Relaxed point defects in CaMg4Au2 (P42/mnm)

Each is one defect in a periodic cell, named by the atoms that it adds and removes. Nearby atoms may have rearranged, and its site needn't be the most stable one. Unless it was free, the lattice is the bulk crystal's, which may come from another functional.

One interstitial H atom (Au12Ca6HMg24), relaxed in r2SCAN with the lattice free:
43
Lattice="8.4467 0 0 0 8.4467 0 0 0 12.973" pbc="T T T"
Au 6.716 1.847 2.132
Mg 0.804 2.903 2.138
Ca 4.227 4.232 2.141
Mg 7.65 5.561 2.138
Au 1.738 6.616 2.132
Mg 2.798 0.735 2.173
Mg 5.656 7.728 2.173
H 4.227 0.008 3.232
Ca 0.004 0.008 4.323
Mg 4.954 1.438 4.291
Au 2.388 2.497 4.332
Mg 7.121 3.432 4.326
Mg 1.333 5.032 4.326
Au 6.066 5.966 4.332
Mg 3.5 7.026 4.291
Mg 2.857 0.78 6.472
Au 6.638 1.772 6.473
Mg 0.742 2.841 6.505
Ca 4.227 4.232 6.468
Mg 7.712 5.622 6.505
Au 1.817 6.691 6.473
Mg 5.597 7.683 6.472
Ca 0.004 0.008 8.642
Mg 4.98 1.386 8.647
Au 2.431 2.437 8.633
Mg 7.066 3.471 8.639
Mg 1.388 4.992 8.639
Au 6.023 6.026 8.633
Mg 3.474 7.078 8.647
Mg 2.85 0.761 10.79
Au 6.656 1.804 10.805
Mg 0.764 2.847 10.798
Ca 4.227 4.232 10.795
Mg 7.69 5.616 10.798
Au 1.798 6.659 10.805
Mg 5.604 7.702 10.79
Mg 7.06 3.493 12.932
Mg 1.394 4.97 12.932
Ca 0.004 0.008 12.969
Mg 4.999 1.378 12.966
Au 2.463 2.419 12.964
Au 5.991 6.045 12.964
Mg 3.455 7.085 12.966

One interstitial O atom (Au24Ca12Mg48O), relaxed in r2SCAN with the lattice free:
85
Lattice="-8.3211 -8.3211 0 -8.3819 8.3819 0 0 0 -13.2587" pbc="T T T"
Mg -4.936 -1.315 -13.232
Au -14.399 2.361 -13.247
Mg -9.694 3.442 -13.232
Ca -8.425 8.336 -13.06
Au -10.337 -6.214 -11.054
Mg -7.594 -5.466 -11.054
Mg -9.127 -2.82 -11.054
Au -14.593 -1.959 -11.054
Au -6.566 -1.83 -11.054
Mg -11.198 -0.748 -11.054
Mg -2.693 -0.672 -11.054
Mg -13.845 0.784 -11.054
Mg -5.529 0.759 -11.054
Au -10.208 1.813 -11.054
Mg -7.62 2.849 -11.054
Ca -12.537 4.223 -11.054
Ca -4.196 4.183 -11.054
Mg -9.051 5.685 -11.054
O -9.098 7.662 -11.054
Ca -8.425 8.336 -9.048
Mg -4.936 -1.315 -8.876
Au -14.399 2.361 -8.861
Mg -9.694 3.442 -8.876
Mg -9.702 -4.858 -8.785
Mg -6.982 -3.421 -8.829
Au -10.658 -2.279 -8.812
Mg -13.237 -1.324 -8.785
Ca -8.357 0.021 -8.839
Mg -11.8 1.397 -8.829
Mg -3.49 1.421 -8.818
Au -6.071 2.307 -8.827
Mg -6.958 4.888 -8.818
Au -10.855 5.906 -8.815
Mg -2.826 -0.749 -6.669
Mg -9.128 5.553 -6.669
Mg -7.608 -5.541 -6.643
Mg -9.065 -2.772 -6.606
Au -6.487 -1.828 -6.628
Mg -11.151 -0.686 -6.606
Mg -13.92 0.771 -6.643
Mg -5.545 0.75 -6.613
Au -1.872 1.83 -6.63
Au -10.206 1.891 -6.628
Mg -7.628 2.834 -6.613
Ca -12.569 4.191 -6.649
Ca -4.189 4.19 -6.578
Au -6.549 6.507 -6.63
Mg -9.694 -4.897 -4.425
Mg -6.965 -3.441 -4.425
Au -10.698 -2.319 -4.425
Mg -4.891 -1.371 -4.425
Mg -13.275 -1.316 -4.425
Ca -8.344 0.034 -4.425
Mg -3.441 1.339 -4.425
Mg -11.82 1.414 -4.425
Au -14.407 2.353 -4.425
Au -6.002 2.376 -4.425
Mg -9.75 3.488 -4.425
Mg -7.039 4.938 -4.425
Au -10.691 6.07 -4.425
Ca -8.402 8.358 -4.425
Ca -4.189 4.19 -2.271
Mg -7.608 -5.541 -2.206
Mg -9.065 -2.772 -2.244
Au -6.487 -1.828 -2.222
Mg -11.151 -0.686 -2.244
Mg -2.826 -0.749 -2.18
Mg -13.92 0.771 -2.206
Mg -5.545 0.75 -2.236
Au -1.872 1.83 -2.22
Au -10.206 1.891 -2.222
Mg -7.628 2.834 -2.236
Ca -12.569 4.191 -2.2
Mg -9.128 5.553 -2.18
Au -6.549 6.507 -2.22
Mg -9.702 -4.858 -0.064
Mg -13.237 -1.324 -0.064
Mg -6.982 -3.421 -0.02
Au -10.658 -2.279 -0.037
Ca -8.357 0.021 -0.011
Mg -11.8 1.397 -0.02
Mg -3.49 1.421 -0.031
Au -6.071 2.308 -0.022
Mg -6.958 4.888 -0.031
Au -10.855 5.906 -0.035

One interstitial Cl atom (Au24Ca12ClMg48), relaxed in r2SCAN with the lattice free:
85
Lattice="-8.2634 -8.2634 0 -8.3773 8.3773 0 0 0 -13.4209" pbc="T T T"
Mg -6.935 -3.374 -13.413
Mg -4.868 -1.307 -13.413
Ca -8.308 0.066 -13.405
Mg -11.748 1.439 -13.413
Au -14.33 2.421 -13.419
Mg -9.681 3.506 -13.413
Au -10.663 6.089 -13.419
Au -10.393 -6.112 -11.183
Mg -7.559 -5.444 -11.183
Ca -12.44 -4.066 -11.183
Mg -9.054 -2.765 -11.183
Au -14.486 -2.019 -11.183
Au -6.448 -1.793 -11.183
Mg -11.139 -0.68 -11.183
Mg -2.798 -0.683 -11.183
Cl -16.628 0.123 -11.183
Mg -13.818 0.815 -11.183
Mg -5.476 0.812 -11.183
Au -10.168 1.926 -11.183
Mg -7.562 2.898 -11.183
Ca -12.497 4.255 -11.183
Mg -9.057 5.576 -11.183
Mg -6.935 -3.374 -8.953
Mg -4.868 -1.307 -8.953
Ca -8.308 0.066 -8.96
Mg -11.748 1.439 -8.953
Mg -9.681 3.506 -8.953
Mg -9.649 -4.79 -8.884
Au -10.573 -2.199 -8.922
Mg -13.164 -1.275 -8.884
Mg -3.452 1.407 -8.884
Au -6.042 2.332 -8.922
Au -14.33 2.421 -8.947
Mg -6.967 4.922 -8.884
Au -10.663 6.089 -8.947
Ca -16.628 0.123 -8.507
Au -10.097 -6.408 -6.683
Mg -7.503 -5.412 -6.691
Ca -12.44 -4.066 -6.652
Mg -9.015 -2.717 -6.694
Au -6.424 -1.817 -6.713
Au -14.782 -1.723 -6.683
Mg -2.83 -0.739 -6.691
Mg -11.091 -0.641 -6.694
Mg -5.525 0.773 -6.694
Mg -13.786 0.871 -6.691
Au -10.191 1.95 -6.713
Mg -7.601 2.849 -6.694
Ca -12.497 4.255 -6.697
Mg -9.113 5.544 -6.691
Mg -9.627 -4.808 -4.472
Mg -6.933 -3.357 -4.472
Au -10.601 -2.227 -4.472
Mg -13.182 -1.253 -4.472
Mg -4.885 -1.309 -4.472
Ca -16.628 0.123 -4.472
Ca -8.308 0.066 -4.472
Mg -11.731 1.441 -4.472
Mg -3.434 1.385 -4.472
Au -6.015 2.359 -4.472
Au -14.301 2.451 -4.472
Mg -9.683 3.489 -4.472
Mg -6.989 4.94 -4.472
Au -10.692 6.059 -4.472
Au -10.097 -6.408 -2.262
Mg -7.503 -5.412 -2.254
Ca -12.44 -4.066 -2.293
Mg -9.015 -2.717 -2.25
Au -14.782 -1.723 -2.262
Mg -2.83 -0.739 -2.254
Mg -11.091 -0.641 -2.25
Mg -5.525 0.773 -2.25
Mg -13.786 0.871 -2.254
Mg -7.601 2.849 -2.25
Mg -9.113 5.544 -2.254
Au -6.424 -1.817 -2.231
Au -10.191 1.95 -2.231
Ca -12.497 4.255 -2.247
Ca -16.628 0.123 -0.437
Mg -9.649 -4.79 -0.061
Mg -13.164 -1.275 -0.061
Mg -3.452 1.407 -0.061
Mg -6.967 4.922 -0.061
Au -10.573 -2.199 -0.022
Au -6.042 2.332 -0.022

One interstitial F atom (Au24Ca12FMg48), relaxed in r2SCAN with the lattice free:
85
Lattice="-8.3082 -8.3082 0 -8.362 8.362 0 0 0 -13.2997" pbc="T T T"
Mg -4.914 -1.32 -13.288
Mg -9.679 3.445 -13.288
Ca -8.372 8.349 -13.274
Au -10.301 -6.229 -11.092
Mg -7.584 -5.474 -11.092
Mg -9.097 -2.814 -11.092
Au -14.588 -1.942 -11.092
Au -6.524 -1.83 -11.092
Mg -11.172 -0.739 -11.092
Mg -2.752 -0.681 -11.092
Mg -13.832 0.775 -11.092
Mg -5.519 0.761 -11.092
Au -10.189 1.834 -11.092
Mg -7.598 2.84 -11.092
Ca -12.486 4.235 -11.092
Ca -4.181 4.178 -11.092
Mg -9.039 5.607 -11.092
F -9.049 7.671 -11.092
Mg -6.96 -3.417 -8.868
Au -10.638 -2.279 -8.85
Mg -4.914 -1.32 -8.895
Ca -8.336 0.023 -8.875
Mg -11.776 1.398 -8.868
Mg -3.459 1.401 -8.851
Au -14.381 2.34 -8.884
Au -6.041 2.318 -8.863
Mg -9.679 3.445 -8.895
Mg -6.958 4.9 -8.851
Au -10.767 5.954 -8.869
Ca -8.372 8.349 -8.91
Mg -9.672 -4.858 -8.821
Mg -13.217 -1.313 -8.821
Mg -7.579 -5.51 -6.653
Au -6.469 -1.825 -6.656
Mg -2.82 -0.749 -6.681
Mg -13.869 0.78 -6.653
Au -10.184 1.89 -6.656
Ca -12.532 4.188 -6.659
Mg -9.108 5.538 -6.681
Ca -12.484 -4.125 -6.618
Mg -9.047 -2.768 -6.64
Mg -11.127 -0.689 -6.64
Mg -5.526 0.755 -6.645
Au -1.846 1.824 -6.65
Mg -7.604 2.833 -6.645
Au -6.535 6.513 -6.65
Mg -9.675 -4.88 -4.442
Mg -6.957 -3.416 -4.442
Au -10.659 -2.3 -4.442
Mg -4.889 -1.352 -4.442
Mg -13.239 -1.316 -4.442
Ca -8.323 0.035 -4.442
Mg -3.43 1.347 -4.442
Mg -11.775 1.402 -4.442
Au -14.351 2.37 -4.442
Au -5.999 2.36 -4.442
Mg -9.711 3.47 -4.442
Mg -7.012 4.929 -4.442
Au -10.673 6.047 -4.442
Ca -8.373 8.348 -4.442
Ca -12.484 -4.125 -2.266
Mg -7.579 -5.51 -2.23
Mg -9.047 -2.768 -2.243
Au -6.469 -1.825 -2.227
Mg -11.127 -0.689 -2.243
Mg -2.82 -0.749 -2.203
Mg -13.869 0.78 -2.23
Mg -5.526 0.755 -2.238
Au -1.846 1.824 -2.233
Au -10.184 1.89 -2.227
Mg -7.604 2.833 -2.238
Ca -12.532 4.188 -2.225
Mg -9.108 5.538 -2.203
Au -6.535 6.513 -2.234
Mg -9.672 -4.858 -0.062
Mg -13.217 -1.313 -0.062
Mg -6.96 -3.417 -0.016
Au -10.638 -2.279 -0.033
Ca -8.336 0.023 -0.008
Mg -11.776 1.398 -0.016
Mg -3.459 1.401 -0.032
Au -14.381 2.34 0.001
Au -6.041 2.318 -0.021
Mg -6.958 4.9 -0.032
Au -10.767 5.954 -0.015

One interstitial He atom (Au24Ca12HeMg48), relaxed in r2SCAN with the lattice free:
85
Lattice="-8.2905 -8.2901 0.0001 -8.3213 8.3209 -0.0002 -0.0001 0.0003 -13.3972" pbc="T T T"
He -8.335 0.023 -11.47
Mg -7.579 -5.486 -11.177
Ca -4.168 -4.139 -11.18
Mg -9.051 -2.817 -11.173
Au -6.342 -1.965 -11.166
Mg -11.165 -0.703 -11.172
Mg -2.822 -0.728 -11.176
Mg -5.491 0.742 -11.174
Mg -13.832 0.769 -11.177
Au -1.896 1.879 -11.176
Au -10.317 2.01 -11.166
Mg -7.605 2.857 -11.174
Ca -4.183 4.163 -11.179
Mg -9.075 5.527 -11.177
Au -6.467 6.451 -11.176
Au -10.594 -2.247 -8.954
Au -6.064 2.283 -8.954
Au -6.021 -5.994 -8.934
Mg -9.676 -4.858 -8.935
Mg -6.975 -3.404 -8.917
Au -2.313 -2.286 -8.935
Mg -13.205 -1.329 -8.935
Mg -4.904 -1.331 -8.917
Ca -0.021 0.004 -8.939
Mg -11.752 1.373 -8.916
Mg -3.451 1.37 -8.935
Mg -9.679 3.444 -8.917
Mg -6.977 4.896 -8.935
Ca -8.327 0.019 -8.724
Mg -7.583 -5.49 -6.707
Ca -4.166 -4.14 -6.702
Mg -9.073 -2.801 -6.697
Au -6.493 -1.814 -6.694
Mg -11.147 -0.726 -6.697
Mg -2.817 -0.724 -6.708
Mg -13.838 0.764 -6.707
Mg -5.507 0.766 -6.696
Au -10.161 1.854 -6.694
Au -1.874 1.857 -6.711
Mg -7.581 2.84 -6.696
Ca -4.182 4.164 -6.707
Mg -9.071 5.53 -6.708
Au -6.49 6.473 -6.711
Au -6.009 -5.983 -4.476
Mg -9.662 -4.88 -4.481
Mg -6.971 -3.404 -4.478
Au -10.657 -2.311 -4.482
Au -2.324 -2.298 -4.477
Mg -13.227 -1.315 -4.48
Mg -4.903 -1.336 -4.478
Ca -8.327 0.02 -4.487
Ca -0.021 0.004 -4.477
Mg -11.751 1.376 -4.478
Mg -3.427 1.354 -4.481
Au -5.996 2.351 -4.481
Mg -9.683 3.444 -4.479
Mg -6.992 4.92 -4.481
Mg -9.077 -2.807 -2.266
Au -6.494 -1.813 -2.263
Mg -11.153 -0.73 -2.266
Mg -5.501 0.77 -2.266
Au -10.16 1.853 -2.263
Mg -7.577 2.846 -2.265
Ca -4.181 4.165 -2.255
Mg -7.583 -5.49 -2.246
Ca -4.167 -4.14 -2.25
Mg -2.818 -0.725 -2.247
Mg -13.836 0.764 -2.246
Au -1.877 1.86 -2.246
Mg -9.072 5.529 -2.246
Au -6.487 6.47 -2.246
Ca -8.327 0.019 -0.321
Au -6.017 -5.992 -0.02
Mg -9.678 -4.855 -0.018
Mg -6.977 -3.4 -0.035
Au -2.315 -2.288 -0.02
Au -10.592 -2.245 -0.005
Mg -13.202 -1.33 -0.018
Mg -4.908 -1.33 -0.035
Ca -0.021 0.004 -0.013
Mg -11.746 1.37 -0.035
Mg -3.452 1.369 -0.018
Au -6.063 2.283 -0.005
Mg -9.679 3.441 -0.035
Mg -6.977 4.894 -0.018

One interstitial N atom (Au24Ca12Mg48N), relaxed in r2SCAN with the lattice free:
85
Lattice="-8.3739 -8.2369 0 -8.4092 8.2721 0 0 0 -13.3228" pbc="T T T"
Au -6.069 -5.969 -13.293
Mg -7.029 -3.435 -13.296
Mg -9.15 -2.734 -11.153
Mg -11.215 -0.715 -11.17
Mg -13.891 0.744 -11.156
Au -10.167 1.83 -11.151
Au -2.017 1.836 -11.162
Au -6.53 -1.89 -11.093
Au -14.883 -1.795 -11.131
Mg -2.852 -0.752 -11.099
Mg -5.568 0.711 -11.122
Mg -7.611 2.821 -11.137
Ca -12.523 4.109 -11.074
Ca -4.215 4.145 -11.142
Mg -9.111 5.534 -11.106
Mg -7.72 -5.514 -11
Ca -8.402 -7.923 -8.897
N -7.891 -5.463 -8.897
Mg -9.833 -4.831 -8.897
Mg -7.07 -3.517 -8.897
Au -10.708 -2.217 -8.897
Mg -4.943 -1.434 -8.897
Mg -13.323 -1.281 -8.897
Ca -8.348 -0.02 -8.897
Mg -11.648 1.277 -8.897
Mg -3.537 1.341 -8.897
Au -14.06 2.232 -8.897
Au -6.098 2.31 -8.897
Mg -9.664 3.4 -8.897
Mg -7.022 4.916 -8.897
Au -10.726 5.95 -8.897
Mg -7.72 -5.514 -6.794
Au -6.53 -1.89 -6.701
Au -14.883 -1.795 -6.663
Mg -2.852 -0.752 -6.695
Mg -5.568 0.711 -6.672
Mg -7.611 2.821 -6.656
Ca -12.523 4.109 -6.719
Ca -4.215 4.145 -6.652
Mg -9.111 5.534 -6.688
Mg -9.15 -2.734 -6.641
Mg -11.215 -0.715 -6.624
Mg -13.891 0.744 -6.638
Au -10.167 1.83 -6.643
Au -2.017 1.836 -6.632
Au -6.069 -5.969 -4.501
Mg -9.744 -4.863 -4.461
Mg -7.029 -3.435 -4.498
Au -2.328 -2.284 -4.471
Mg -4.947 -1.383 -4.47
Mg -9.736 3.436 -4.458
Ca -8.378 -8.23 -4.448
Au -10.739 -2.297 -4.421
Mg -13.315 -1.311 -4.422
Ca -8.373 0.013 -4.44
Mg -3.489 1.319 -4.4
Mg -11.838 1.399 -4.442
Au -6.055 2.297 -4.441
Mg -7.026 4.884 -4.445
Au -10.204 -6.43 -2.235
Mg -7.618 -5.449 -2.235
Mg -9.124 -2.788 -2.235
Au -6.532 -1.89 -2.235
Mg -2.852 -0.759 -2.235
Mg -11.202 -0.684 -2.235
Mg -5.597 0.686 -2.235
Mg -13.95 0.786 -2.235
Au -10.24 1.888 -2.235
Mg -7.639 2.802 -2.235
Ca -12.606 4.142 -2.235
Ca -4.194 4.127 -2.235
Mg -9.152 5.493 -2.235
Au -6.561 6.453 -2.235
Mg -3.489 1.319 -0.071
Ca -8.378 -8.23 -0.023
Mg -9.744 -4.863 -0.01
Au -10.739 -2.297 -0.05
Au -2.328 -2.284 0
Mg -4.947 -1.383 -0.001
Mg -13.315 -1.311 -0.049
Ca -8.373 0.013 -0.031
Mg -11.838 1.399 -0.029
Au -6.055 2.297 -0.03
Mg -9.736 3.436 -0.013
Mg -7.026 4.884 -0.025

One interstitial C atom (Au24CCa12Mg48), relaxed in r2SCAN with the lattice free:
85
Lattice="-8.344 -8.2319 0 -8.3647 8.2525 0 0 0 -13.4171" pbc="T T T"
Mg -7.704 -5.527 -11.23
Ca -12.537 -4.072 -11.163
Mg -9.1 -2.752 -11.16
Au -6.488 -1.856 -11.195
Au -14.828 -1.821 -11.166
Mg -2.866 -0.753 -11.191
Mg -5.536 0.742 -11.175
Au -10.148 1.85 -11.151
Mg -7.582 2.834 -11.165
Ca -12.504 4.089 -11.219
Mg -9.092 5.51 -11.188
Mg -11.154 -0.72 -11.125
Mg -13.837 0.716 -11.116
Au -2.028 1.846 -11.136
Au -6.052 -5.97 -8.983
Mg -6.998 -3.426 -8.986
Au -2.322 -2.269 -8.956
Mg -9.706 -4.862 -8.944
Au -10.675 -2.294 -8.918
Mg -4.935 -1.362 -8.95
Mg -13.258 -1.327 -8.911
Ca -8.341 0.01 -8.928
Ca -0.011 -0.006 -8.912
Mg -3.473 1.324 -8.891
Mg -11.789 1.387 -8.925
Au -6.048 2.286 -8.93
Mg -9.701 3.427 -8.941
Mg -7.003 4.873 -8.934
Au -10.179 -6.411 -6.711
Mg -7.584 -5.446 -6.71
Ca -12.519 -4.11 -6.711
Ca -4.192 -4.127 -6.71
Mg -9.085 -2.796 -6.71
Au -6.499 -1.892 -6.71
Mg -11.154 -0.7 -6.71
Mg -2.849 -0.748 -6.71
Mg -5.577 0.693 -6.71
Mg -13.886 0.768 -6.71
Au -10.207 1.881 -6.71
Mg -7.612 2.799 -6.71
Mg -9.117 5.476 -6.71
Au -6.519 6.424 -6.71
Mg -9.706 -4.862 -4.477
Au -10.675 -2.294 -4.503
Au -2.322 -2.269 -4.465
Mg -4.935 -1.362 -4.471
Mg -13.258 -1.327 -4.51
Ca -8.341 0.01 -4.493
Ca -0.011 -0.006 -4.509
Mg -3.473 1.324 -4.53
Mg -11.789 1.387 -4.496
Au -6.048 2.286 -4.491
Mg -9.701 3.427 -4.48
Mg -7.003 4.873 -4.487
Au -6.052 -5.971 -4.438
Mg -6.998 -3.426 -4.435
Ca -12.537 -4.072 -2.258
Mg -9.1 -2.752 -2.261
Au -14.828 -1.821 -2.255
Mg -11.154 -0.72 -2.296
Mg -13.837 0.716 -2.305
Au -2.028 1.846 -2.285
Au -10.148 1.85 -2.27
Mg -7.582 2.833 -2.256
Mg -7.705 -5.527 -2.191
Au -6.488 -1.856 -2.226
Mg -2.866 -0.753 -2.23
Mg -5.536 0.742 -2.246
Ca -12.504 4.089 -2.201
Mg -9.092 5.51 -2.232
Ca -8.435 -8.044 -0.002
C -7.743 -5.5 -0.002
Mg -9.772 -4.826 -0.002
Mg -7.059 -3.43 -0.002
Au -10.659 -2.181 -0.002
Mg -4.932 -1.395 -0.002
Mg -13.3 -1.233 -0.002
Ca -8.3 -0.005 -0.002
Mg -11.587 1.24 -0.002
Mg -3.519 1.351 -0.002
Au -14.115 2.049 -0.002
Au -6.08 2.31 -0.002
Mg -9.645 3.397 -0.002
Mg -7.001 4.914 -0.002
Au -10.696 5.942 -0.002

One interstitial B atom (Au24BCa12Mg48), relaxed in r2SCAN with the lattice free:
85
Lattice="-8.313 -8.2431 0 -8.3286 8.2586 0 0 0 -13.4851" pbc="T T T"
Mg -6.957 -3.422 -13.479
Mg -7.659 -5.522 -11.308
Ca -12.488 -4.081 -11.274
Mg -9.048 -2.777 -11.263
Au -6.443 -1.84 -11.252
Mg -11.102 -0.727 -11.312
Mg -13.796 0.713 -11.307
Mg -5.496 0.752 -11.262
Au -10.116 1.855 -11.285
Au -1.988 1.854 -11.293
Mg -7.547 2.827 -11.266
Mg -9.066 5.478 -11.253
Au -6.465 6.403 -11.264
Mg -2.843 -0.759 -11.25
Ca -12.474 4.078 -11.201
B -7.67 -5.568 -9.005
Mg -9.79 -4.781 -9.005
Mg -7.018 -3.36 -9.005
Au -10.615 -2.153 -9.005
Mg -4.897 -1.362 -9.005
Mg -13.246 -1.25 -9.005
Ca -8.242 0.002 -9.005
Ca -0.078 0.014 -9.005
Mg -11.506 1.19 -9.005
Mg -3.474 1.341 -9.005
Au -14.038 2.064 -9.005
Au -6.039 2.301 -9.005
Mg -9.618 3.392 -9.005
Mg -6.968 4.898 -9.005
Au -10.649 5.942 -9.005
Au -6.443 -1.84 -6.759
Mg -2.843 -0.759 -6.761
Ca -12.474 4.078 -6.81
Mg -9.066 5.478 -6.758
Mg -7.659 -5.522 -6.702
Ca -12.488 -4.081 -6.736
Mg -9.048 -2.777 -6.748
Mg -11.102 -0.727 -6.699
Mg -13.796 0.713 -6.703
Mg -5.496 0.752 -6.748
Au -10.116 1.855 -6.725
Au -1.988 1.854 -6.717
Mg -7.547 2.827 -6.744
Au -6.465 6.403 -6.747
Mg -9.672 -4.857 -4.493
Mg -6.957 -3.422 -4.531
Au -10.617 -2.286 -4.489
Au -2.296 -2.271 -4.513
Mg -4.9 -1.357 -4.509
Mg -13.21 -1.33 -4.486
Ca -8.302 0.002 -4.495
Mg -3.437 1.325 -4.471
Mg -11.735 1.369 -4.492
Au -14.34 2.27 -4.521
Au -6.018 2.28 -4.496
Mg -9.661 3.418 -4.499
Mg -6.973 4.867 -4.498
Ca -8.333 8.24 -4.463
Au -10.152 -6.415 -2.263
Mg -7.554 -5.46 -2.263
Ca -12.467 -4.122 -2.263
Mg -9.039 -2.795 -2.263
Au -6.45 -1.887 -2.263
Mg -11.114 -0.719 -2.263
Mg -2.827 -0.749 -2.263
Mg -5.533 0.703 -2.263
Mg -13.818 0.752 -2.263
Au -10.167 1.865 -2.263
Mg -7.577 2.793 -2.263
Ca -12.5 4.116 -2.263
Mg -9.07 5.468 -2.263
Au -6.473 6.412 -2.263
Mg -3.437 1.325 -0.055
Ca -8.333 8.24 -0.062
Mg -9.672 -4.857 -0.033
Au -10.617 -2.286 -0.036
Au -2.296 -2.271 -0.012
Mg -4.9 -1.357 -0.016
Mg -13.21 -1.33 -0.04
Ca -8.302 0.002 -0.03
Mg -11.735 1.369 -0.034
Au -14.34 2.27 -0.004
Au -6.018 2.28 -0.029
Mg -9.661 3.418 -0.026
Mg -6.973 4.866 -0.027

One interstitial Be atom (Au24BeCa12Mg48), relaxed in r2SCAN with the lattice free:
85
Lattice="-8.2944 -8.2944 0 -8.2623 8.2623 0 0 0 -13.4591" pbc="T T T"
Mg -6.939 -3.397 -13.452
Mg -4.876 -1.333 -13.452
Mg -11.656 1.32 -13.452
Mg -9.592 3.383 -13.452
Mg -9.605 -4.916 -13.422
Au -10.582 -2.323 -13.447
Mg -13.175 -1.346 -13.422
Ca -8.266 -0.007 -13.44
Mg -3.357 1.333 -13.422
Au -5.949 2.31 -13.447
Mg -6.926 4.902 -13.422
Au -9.917 -6.65 -11.215
Mg -7.49 -5.49 -11.215
Ca -12.413 -4.154 -11.215
Mg -9.017 -2.825 -11.215
Au -6.452 -1.821 -11.215
Au -14.909 -1.658 -11.215
Mg -11.084 -0.758 -11.215
Mg -2.783 -0.782 -11.215
Be -16.544 -0.023 -11.215
Mg -5.448 0.745 -11.215
Mg -13.749 0.769 -11.215
Au -10.08 1.808 -11.215
Mg -7.514 2.811 -11.215
Ca -12.397 4.124 -11.215
Mg -9.042 5.476 -11.215
Mg -9.605 -4.916 -9.007
Mg -6.939 -3.397 -8.977
Au -10.582 -2.323 -8.982
Mg -13.175 -1.346 -9.007
Mg -4.876 -1.333 -8.977
Ca -8.266 -0.007 -8.989
Mg -11.656 1.32 -8.977
Mg -3.357 1.333 -9.007
Au -5.949 2.31 -8.982
Mg -9.592 3.383 -8.977
Mg -6.926 4.902 -9.007
Au -14.217 2.304 -8.928
Au -10.576 5.945 -8.928
Ca -16.544 -0.023 -8.474
Ca -12.413 -4.154 -6.763
Au -10.127 -6.44 -6.72
Mg -7.527 -5.445 -6.692
Mg -9.016 -2.809 -6.744
Au -14.699 -1.868 -6.72
Au -6.432 -1.841 -6.736
Mg -11.068 -0.756 -6.744
Mg -2.828 -0.745 -6.692
Mg -13.704 0.732 -6.692
Mg -5.464 0.743 -6.744
Au -10.1 1.827 -6.736
Mg -7.516 2.796 -6.744
Ca -12.397 4.124 -6.716
Mg -9.004 5.431 -6.692
Mg -9.634 -4.869 -4.485
Mg -6.952 -3.376 -4.485
Au -10.544 -2.285 -4.485
Mg -13.128 -1.375 -4.485
Mg -4.897 -1.321 -4.485
Ca -16.544 -0.023 -4.485
Ca -8.266 -0.007 -4.485
Mg -11.635 1.307 -4.485
Mg -3.404 1.361 -4.485
Au -14.206 2.315 -4.485
Au -5.987 2.272 -4.485
Mg -9.58 3.362 -4.485
Mg -6.898 4.856 -4.485
Au -10.588 5.934 -4.485
Mg -7.527 -5.445 -2.278
Mg -2.828 -0.745 -2.278
Mg -13.704 0.732 -2.278
Ca -12.397 4.124 -2.254
Mg -9.004 5.431 -2.278
Au -10.127 -6.44 -2.25
Ca -12.413 -4.154 -2.207
Mg -9.016 -2.809 -2.226
Au -14.699 -1.868 -2.25
Au -6.432 -1.841 -2.234
Mg -11.068 -0.756 -2.226
Mg -5.464 0.743 -2.226
Au -10.1 1.827 -2.234
Mg -7.516 2.795 -2.226
Ca -16.544 -0.023 -0.496
Au -14.217 2.304 -0.042
Au -10.576 5.945 -0.042
